Relaxed structures from a DFT study of a regular Hf-O bond near the interface of amorphous HfO2 on amorphous Al2O3

They can include metastable forms and reference structures, such as a clean host or a free molecule. Learned potentials proposed many of the starting structures, and made any amorphous part.

A reaction's end (Al52H2Hf40O158), relaxed in HSE06:
252
Lattice="11 0 0 0 11 0 0 0 23.3476" pbc="T T T"
Al 3.316 7.172 0.018
O 0.763 4.525 0.149
Hf 0.049 6.56 0.25
Hf 1.2 9.518 0.328
Hf 4.705 2.293 0.432
O 2.417 0.186 0.515
O 9.681 3.074 0.506
O 3.765 5.464 0.525
O 7.129 7.267 0.607
Hf 8.175 1.842 0.798
Hf 4.52 10.001 0.974
Hf 8.064 8.949 1.08
O 1.742 7.625 1.161
O 10.039 8.219 1.152
O 4.423 7.83 1.333
O 8.59 10.984 1.468
O 7.466 4.984 1.582
O 1.007 1.955 1.674
O 6.314 9.827 1.814
Hf 5.351 5.815 1.855
O 4.402 1.136 1.992
O 5.06 3.751 1.954
O 10.179 5.626 2.003
Hf 0.08 3.777 2.151
O 0.854 9.892 2.324
O 7.054 1.756 2.6
O 3.405 9.93 2.626
Hf 2.35 0.731 2.746
O 1.633 4.432 3.062
Hf 2.89 7.992 3.064
Hf 10.648 8.386 3.142
O 8.442 9.04 3.162
Hf 8.438 5.258 3.318
O 3.893 6.27 3.313
Hf 7.392 10.897 3.375
O 9.542 3.474 3.52
O 6.6 6.456 3.491
Hf 5.302 2.63 3.662
O 1.156 7.232 3.702
O 3.492 1.825 4.127
O 9.419 6.962 4.161
O 7.097 3.959 4.332
O 1.262 0.86 4.435
O 8.976 0.568 4.478
O 4.526 4.229 4.613
Hf 2.626 5.139 4.615
Hf 7.47 7.917 4.723
O 6.395 9.748 4.76
O 3.245 8.528 4.937
O 10.76 9.176 4.977
O 6.463 1.552 5.135
Hf 8.392 2.508 5.053
Hf 10.778 0.117 5.487
O 1.908 3.504 5.562
Hf 5.725 5.548 5.655
O 7.754 6.034 5.746
O 5.776 7.58 5.87
O 1.339 6.045 6.041
Hf 4.648 9.273 6.033
O 4.187 0.256 6.081
Hf 2.644 1.63 6.093
O 10.066 5.062 6.096
Hf 10.543 7.165 6.056
O 10.284 2.071 6.196
O 8.604 8.565 6.211
O 3.822 5.866 6.471
O 1.417 0.031 6.816
O 8.113 3.167 6.915
O 4.356 2.809 7
Hf 0.646 4.12 7.011
Hf 5.652 1.228 7.201
O 0.927 8.212 7.297
O 9.902 10.604 7.437
O 7.727 0.81 7.483
O 6.285 5.001 7.528
Hf 8.445 5.103 7.473
Hf 7.91 9.801 7.528
Hf 2.544 6.952 7.656
O 5.879 10.104 7.683
O 1.637 2.434 7.818
O 9.657 6.868 7.841
O 3.699 8.691 7.848
Hf 9.421 1.806 8.085
Hf 0.67 9.937 8.347
O 10.084 3.808 8.413
O 1.532 5.309 8.388
Hf 4.878 4.032 8.629
O 3.873 0.774 8.671
O 5.992 2.357 8.934
O 4.117 5.909 9.33
O 8.211 8.968 9.258
O 0.066 0.883 9.366
Hf 4.28 9.917 9.437
O 8.381 5.477 9.528
Hf 2.211 1.658 9.61
H 9.064 10.756 9.559
O 3.189 3.513 9.696
O 2.125 10.325 9.748
H 8.621 0.332 9.772
Hf 9.411 7.308 9.837
O 2.145 7.301 9.903
O 10.925 8.741 9.895
O 8.848 2.24 9.997
O 5.758 8.468 10.074
Hf 2.18 5.24 10.29
O 5.886 10.948 10.408
Hf 9.593 4.069 10.53
O 0.789 3.802 10.572
O 5.619 3.982 10.797
Hf 5.59 1.89 10.883
Hf 4.549 7.116 10.906
O 10.521 6.053 11.02
Hf 7.251 9.573 11.072
O 3.711 1.474 11.249
O 3.597 8.919 11.23
Hf 10.213 0.849 11.306
Hf 1.494 8.866 11.326
O 8.413 7.883 11.522
O 1.284 1.456 11.6
O 8.239 0.261 11.822
O 3.191 5.964 12.014
O 6.163 6.478 12.026
O 10.168 2.705 12.111
O 8.255 4.437 12.057
Al 6.526 4.73 12.065
O 10.992 10.123 12.107
Al 0.872 3.181 12.238
Al 2.739 1.21 12.739
O 6.464 2.083 12.703
Al 10.738 6.269 12.775
O 1.102 7.449 12.834
Al 7.5 7.315 12.98
O 6.809 9.074 12.988
O 0.636 4.774 13.117
O 2.126 10.474 13.24
Al 8.123 1.322 13.339
O 2.237 2.909 13.372
O 9.068 6.324 13.577
Al 2.722 6.619 13.635
O 4.251 0.645 13.652
O 9.843 0.742 13.678
O 6.58 4.585 13.859
Al 0.346 10.672 13.883
Al 8.37 4.535 13.978
O 3.53 8.199 14.007
Al 5.628 1.544 14.198
O 8.632 2.801 14.299
Al 3.574 10.025 14.272
O 7.016 0.463 14.528
O 4.369 5.868 14.48
Al 1.514 4.087 14.687
O 6.752 7.302 14.739
Al 6.825 9.695 14.658
O 0.863 1.2 14.91
Al 10.222 2.111 14.919
Al 4.887 7.531 15.02
Al 5.38 4.611 15.129
O 1.944 5.838 15.08
O 10.816 9.632 15.214
O 5.172 9.496 15.294
O 5.223 2.8 15.394
O 10.828 3.804 15.355
O 8.222 9.169 15.609
O 8.419 5.194 15.802
O 3.079 10.823 15.787
Al 8.205 7.292 15.885
Al 2.194 1.352 16.046
O 2.401 3.201 15.995
O 9.975 7.072 16.21
O 9.634 1.202 16.318
Al 9.318 10.405 16.347
Al 10.239 5.178 16.441
Al 0.048 8.449 16.505
O 4.311 7.34 16.684
Al 2.264 6.255 16.815
O 5.844 4.883 16.878
Al 4.346 10.315 17.007
Al 5.506 2.405 17.164
O 1.619 7.921 17.154
O 5.307 0.732 17.35
Al 7.628 4.662 17.333
O 7.247 2.851 17.366
O 0.718 5.503 17.358
O 7.359 7.163 17.481
Al 8.506 1.647 17.561
O 10.347 9.695 17.631
O 8.011 10.97 17.604
O 2.486 1.556 17.753
Al 2.536 3.394 17.786
Al 5.618 7.625 17.809
O 9.587 4.38 17.943
O 3.187 5.179 17.9
O 5.523 9.341 18.022
O 2.958 10.075 18.204
O 4.406 3.174 18.413
Al 4.898 4.988 18.449
Al 2.114 8.663 18.686
Al 6.864 10.26 18.691
O 1.169 3.548 18.955
Al 0.153 5.048 19.036
O 9.131 2.05 19.128
O 7.617 5.128 19.069
O 5.32 6.587 19.17
Al 10.695 10.382 19.232
Al 2.689 0.514 19.25
Al 8.01 6.975 19.266
O 9.729 6.88 19.512
O 7.648 8.868 19.495
O 0.86 0.637 19.557
Al 8.819 3.839 19.581
O 0.675 8.991 19.673
O 3.056 7.93 19.948
O 1.119 6.259 19.967
O 6.707 0.433 20.09
Al 1.006 2.31 20.2
O 2.757 2 20.285
O 5.354 4.446 20.266
Al 3.979 3.224 20.389
O 9.451 10.785 20.387
Al 8.267 1.283 20.525
O 10.265 4.225 20.547
Al 0.006 7.559 20.459
O 3.785 10.654 20.536
O 7.835 3.042 20.849
Al 2.693 6.323 20.782
Al 5.729 6.101 20.976
O 7.266 6.995 20.991
O 2.989 4.548 21.122
Al 3.986 8.899 21.139
Al 7.252 8.732 21.202
Al 5.288 0.316 21.251
O 5.071 2.257 21.42
O 5.668 9.387 21.53
Al 6.391 3.501 21.637
O 4.329 6.98 21.712
O 0.496 2.428 21.911
Al 9.542 10.636 22.131
O 0.07 8.09 22.168
O 8.482 1.022 22.302
Al 10.384 3.88 22.355
O 6.406 5.11 22.397
O 1.948 6.363 22.43
O 8.385 9.323 22.431
O 9.448 5.544 22.724
O 3.132 8.982 22.78
Al 2.516 4.584 22.896
O 0.075 10.957 22.879
O 5.181 0.402 23.028
O 2.842 2.824 23.23
Al 1.365 1.584 23.283
O 6.629 2.737 23.293
Al 7.78 5.738 23.328

A reaction's end (Al52H2Hf40O158), relaxed in HSE06:
252
Lattice="11 0 0 0 11 0 0 0 23.3476" pbc="T T T"
Al 7.757 5.725 0.029
Al 3.285 7.172 0.034
O 0.735 4.522 0.164
Hf 0.019 6.545 0.282
Hf 1.165 9.503 0.316
Hf 4.689 2.295 0.411
O 2.385 0.173 0.507
O 9.652 3.072 0.52
O 3.734 5.473 0.54
O 7.06 7.245 0.649
Hf 8.143 1.827 0.799
Hf 4.468 10.007 0.983
Hf 8.009 8.94 1.094
O 1.707 7.621 1.177
O 9.97 8.178 1.173
O 4.379 7.833 1.356
O 8.543 10.96 1.456
O 7.439 4.983 1.632
O 0.959 1.947 1.657
O 6.259 9.824 1.818
O 5.03 3.758 1.91
Hf 5.33 5.83 1.861
O 4.344 1.137 1.973
O 10.14 5.596 2.035
Hf 0.003 3.746 2.173
O 0.796 9.895 2.308
O 6.97 1.74 2.531
O 3.356 9.921 2.649
Hf 2.282 0.713 2.718
O 1.588 4.414 3.048
Hf 2.844 7.983 3.089
Hf 10.587 8.405 3.15
O 8.38 9.036 3.179
O 3.845 6.267 3.334
Hf 8.407 5.245 3.385
Hf 7.297 10.902 3.377
O 6.549 6.438 3.536
Hf 5.223 2.609 3.599
O 9.482 3.449 3.569
O 1.091 7.249 3.713
O 3.409 1.814 4.084
O 9.396 6.973 4.186
O 8.935 0.564 4.404
O 1.187 0.848 4.4
O 7.028 3.932 4.368
O 4.474 4.222 4.554
Hf 2.574 5.074 4.592
O 6.312 9.712 4.748
Hf 7.46 7.938 4.776
O 6.347 1.491 4.983
O 3.218 8.46 4.986
O 10.698 9.165 5.001
Hf 8.29 2.44 5.113
Hf 10.692 0.12 5.461
O 1.796 3.464 5.54
Hf 5.747 5.521 5.551
O 7.769 5.999 5.699
O 5.724 7.518 5.876
Hf 2.564 1.577 6.016
O 1.391 6.063 6.044
O 4.113 0.196 6.064
O 10.088 5.064 6.139
Hf 10.585 7.155 6.055
Hf 4.627 9.229 6.05
O 10.216 2.038 6.233
O 8.503 8.599 6.299
O 3.855 5.585 6.649
O 1.38 0.003 6.768
O 4.233 2.737 6.772
O 8.092 3.217 6.93
O 7.684 0.875 6.995
Hf 0.597 4.032 7.046
Hf 5.572 1.216 7.121
O 0.931 8.214 7.319
O 9.902 10.613 7.38
O 6.294 5.004 7.466
Hf 8.428 5.124 7.479
Hf 7.921 9.927 7.612
Hf 2.521 6.92 7.693
O 5.859 10.163 7.729
O 1.638 2.375 7.823
O 9.684 6.873 7.834
O 3.716 8.64 7.88
Hf 9.249 1.723 8.087
Hf 4.626 4.156 8.212
Hf 0.644 9.963 8.317
O 1.588 5.186 8.365
O 10.053 3.712 8.484
O 3.869 0.781 8.696
O 5.822 2.511 8.73
H 8.419 0.232 9.129
O 4.065 5.971 9.29
O 8.201 8.916 9.271
O 10.942 0.872 9.383
O 8.382 5.513 9.526
Hf 4.312 9.915 9.452
Hf 2.232 1.666 9.623
O 3.28 3.499 9.648
O 1.899 7.2 9.81
Hf 9.407 7.332 9.827
O 2.107 10.318 9.752
O 8.329 2.482 9.876
O 10.875 8.842 9.915
O 5.8 8.492 10.087
Hf 2.227 5.198 10.295
O 5.858 0.026 10.455
H 8.22 1.751 10.508
Hf 9.62 4.116 10.526
O 0.861 3.759 10.601
Hf 5.499 2.094 10.701
O 5.578 4.102 10.921
Hf 4.731 7.019 10.894
O 10.511 6.027 11.018
Hf 7.291 9.656 10.996
O 3.585 8.747 11.115
Hf 1.52 8.684 11.233
Hf 10.422 0.523 11.334
O 3.689 1.553 11.255
O 8.494 7.957 11.534
O 1.305 1.378 11.629
O 8.393 0.329 11.65
O 10.082 2.521 11.83
O 3.246 5.992 11.964
O 8.35 4.475 12.093
Al 6.614 4.718 12.126
O 6.296 6.49 12.063
Al 0.779 3.077 12.234
O 0.138 9.927 12.263
O 6.575 2.127 12.532
Al 2.805 1.227 12.767
Al 10.746 6.227 12.779
O 1.163 7.337 12.81
Al 7.593 7.392 12.98
O 6.896 9.147 12.951
O 0.472 4.646 13.14
Al 8.283 1.421 13.185
O 2.172 2.882 13.38
O 2.218 10.577 13.366
O 4.368 0.691 13.616
O 9.992 0.75 13.625
O 9.116 6.371 13.608
Al 2.809 6.632 13.623
O 6.661 4.562 13.905
Al 8.453 4.574 14.007
O 3.597 8.235 13.985
Al 0.466 10.657 13.986
Al 5.764 1.618 14.061
O 8.786 2.835 14.224
Al 3.693 10.084 14.291
O 7.155 0.545 14.404
O 4.434 5.886 14.437
Al 6.902 9.794 14.603
Al 1.518 4.064 14.695
O 6.812 7.317 14.716
O 0.889 1.183 15.043
Al 10.284 2.097 14.974
O 1.988 5.817 15.039
Al 4.965 7.566 14.988
Al 5.418 4.614 15.126
O 5.266 9.535 15.258
O 10.856 9.629 15.275
O 5.299 2.784 15.362
O 10.886 3.776 15.457
O 8.251 9.206 15.596
O 8.477 5.178 15.818
O 3.206 10.892 15.809
Al 8.232 7.334 15.883
O 2.481 3.216 15.993
Al 2.269 1.378 16.081
O 9.989 7.082 16.246
O 9.615 1.193 16.317
Al 9.34 10.402 16.383
Al 10.273 5.186 16.473
O 4.346 7.346 16.637
Al 0.068 8.444 16.555
Al 2.31 6.266 16.791
O 5.866 4.893 16.871
Al 5.543 2.405 17.15
Al 4.375 10.357 17.061
O 1.655 7.928 17.163
Al 7.643 4.681 17.331
O 7.28 2.869 17.357
O 0.765 5.526 17.358
O 5.389 0.731 17.456
O 7.371 7.174 17.468
Al 8.513 1.647 17.576
O 8.029 10.97 17.626
O 10.354 9.687 17.673
O 2.537 1.582 17.783
Al 2.578 3.42 17.789
Al 5.628 7.625 17.793
O 3.222 5.199 17.894
O 9.639 4.416 17.989
O 5.511 9.334 18.025
O 2.954 10.098 18.212
O 4.441 3.187 18.405
Al 4.928 4.992 18.454
Al 2.126 8.674 18.701
Al 6.83 10.301 18.683
O 1.205 3.563 18.958
Al 0.187 5.05 19.035
O 9.14 2.065 19.137
O 7.627 5.14 19.063
O 5.336 6.596 19.163
Al 2.687 0.529 19.274
Al 7.999 7.003 19.27
Al 10.702 10.388 19.264
O 9.711 6.942 19.542
O 7.612 8.891 19.487
O 0.858 0.66 19.555
Al 8.837 3.861 19.593
O 0.7 9.008 19.709
O 1.113 6.277 19.975
O 3.069 7.928 19.951
O 6.704 0.447 20.108
Al 1.006 2.331 20.207
O 2.755 2.011 20.312
O 5.353 4.46 20.276
Al 3.977 3.237 20.401
O 9.447 10.788 20.404
Al 8.268 1.293 20.531
Al 0.004 7.577 20.483
O 3.777 10.658 20.548
O 10.284 4.24 20.562
Al 2.686 6.328 20.797
O 7.847 3.061 20.857
Al 5.723 6.115 20.99
O 7.252 7.01 20.991
O 2.983 4.555 21.135
Al 7.236 8.746 21.193
Al 3.978 8.9 21.152
Al 5.284 0.318 21.26
O 5.069 2.266 21.425
O 5.654 9.392 21.539
Al 6.394 3.513 21.639
O 4.316 6.981 21.726
O 0.473 2.427 21.913
Al 9.509 10.63 22.15
O 0.061 8.099 22.201
O 8.456 1.02 22.303
Al 10.366 3.88 22.369
O 6.399 5.117 22.41
O 1.922 6.362 22.439
O 8.358 9.31 22.444
O 9.418 5.541 22.749
O 3.107 8.976 22.786
Al 2.49 4.584 22.91
O 0.047 10.956 22.883
O 5.159 0.397 23.034
O 2.818 2.82 23.228
Al 1.338 1.578 23.275
O 6.62 2.744 23.283
